Relaxed surfaces of LaBi2O4Br (P21/c)

Miller indices refer to the conventional cell with roughly a = 9.3 Å, b = 11.7 Å, c = 5.6 Å, beta = 90.4°. A slab's termination, or an adsorbate's site, needn't be the most stable one. Unless it was free, the lattice is the bulk crystal's, which may come from another functional.

A (100) slab (16 Bi, 8 Br, 8 La and 32 O atoms), relaxed in r2SCAN:
64
Lattice="5.6486 0 0 0 11.6458 0 0 0 34.5953" pbc="T T F"
Br 1.422 7.373 8.152
Br 4.246 10.096 8.152
Bi 4.256 1.02 10.023
Bi 1.432 4.803 10.023
Bi 4.173 7.484 9.958
Bi 1.349 9.984 9.958
O 2.769 0.074 11.124
O 5.593 5.749 11.124
O 2.842 6.016 11.052
O 5.617 8.659 11.084
O 2.793 8.81 11.084
O 0.018 11.453 11.052
O 4.888 2.409 11.434
O 2.063 3.414 11.434
La 1.249 1.517 12.559
La 4.073 4.306 12.559
La 1.397 7.323 12.69
La 4.221 10.146 12.69
O 3.52 8.161 13.724
O 0.695 9.308 13.724
O 2.714 0 14.15
O 5.453 0.21 14.185
O 2.653 2.842 14.184
O 5.477 2.981 14.184
O 2.629 5.613 14.185
O 5.538 5.823 14.15
Bi 4.053 1.559 15.231
Bi 1.228 4.264 15.231
Bi 4.029 6.871 15.248
Bi 1.205 10.597 15.248
Br 1.282 7.364 17.169
Br 4.106 10.105 17.169
Br 1.239 1.541 17.426
Br 4.063 4.282 17.426
Bi 4.141 1.048 19.347
Bi 1.316 4.774 19.347
Bi 4.117 7.382 19.364
Bi 1.293 10.087 19.364
O 2.632 0 20.445
O 5.456 5.823 20.445
O 2.717 6.033 20.41
O 5.517 8.665 20.412
O 2.693 8.804 20.412
O 5.541 11.436 20.41
O 4.65 2.338 20.871
O 1.826 3.485 20.871
La 1.124 1.5 21.906
La 3.949 4.323 21.906
La 1.272 7.34 22.036
La 4.096 10.129 22.036
O 3.282 8.232 23.162
O 0.458 9.237 23.162
O 5.328 0.193 23.543
O 2.553 2.836 23.511
O 5.377 2.987 23.511
O 2.504 5.63 23.543
O 5.401 5.897 23.471
O 2.577 11.572 23.471
Bi 3.997 1.662 24.637
Bi 1.173 4.161 24.637
Bi 3.914 6.842 24.572
Bi 1.089 10.626 24.572
Br 1.1 1.55 26.443
Br 3.924 4.273 26.443

A (100) slab (16 Bi, 8 Br, 8 La and 32 O atoms), relaxed in r2SCAN:
64
Lattice="5.6486 0 0 0 11.6458 0 0 0 34.0313" pbc="T T F"
Br 1.322 1.636 8.355
Br 4.147 4.187 8.355
Bi 4.226 1.073 9.713
Bi 1.401 4.75 9.713
Bi 4.235 7.318 9.817
Bi 1.411 10.151 9.817
O 2.804 6.067 10.827
O 5.637 8.671 10.779
O 2.813 8.798 10.779
O 5.628 11.402 10.827
O 5.558 5.912 10.875
O 2.734 11.557 10.875
O 4.566 2.214 11.359
O 1.742 3.608 11.359
La 1.218 1.505 12.283
La 4.043 4.318 12.283
La 1.392 7.335 12.433
La 4.216 10.133 12.433
O 3.58 8.12 13.432
O 0.756 9.349 13.432
O 2.709 0.033 13.871
O 5.462 0.221 13.921
O 2.627 2.845 13.895
O 5.452 2.978 13.895
O 2.637 5.602 13.921
O 5.534 5.79 13.871
Bi 4.042 1.57 14.942
Bi 1.217 4.253 14.942
Bi 4.039 6.849 14.983
Bi 1.215 10.619 14.983
Br 1.288 7.373 16.861
Br 4.112 10.096 16.861
Br 1.233 1.55 17.17
Br 4.058 4.273 17.17
Bi 4.13 1.026 19.048
Bi 1.306 4.796 19.048
Bi 4.128 7.393 19.089
Bi 1.304 10.076 19.089
O 2.708 6.044 20.11
O 5.542 8.668 20.137
O 2.718 8.801 20.137
O 5.532 11.425 20.11
O 5.46 5.856 20.16
O 2.636 11.613 20.16
O 4.59 2.297 20.599
O 1.765 3.526 20.599
La 1.129 1.513 21.598
La 3.953 4.31 21.598
La 1.303 7.328 21.749
La 4.127 10.141 21.749
O 3.603 8.037 22.672
O 0.779 9.431 22.672
O 2.611 0.089 23.156
O 5.366 0.244 23.205
O 2.542 5.579 23.205
O 5.436 5.734 23.156
O 2.533 2.848 23.252
O 5.357 2.975 23.252
Bi 3.934 1.495 24.215
Bi 1.11 4.328 24.215
Bi 3.944 6.896 24.318
Bi 1.12 10.573 24.318
Br 1.199 7.459 25.676
Br 4.023 10.01 25.676
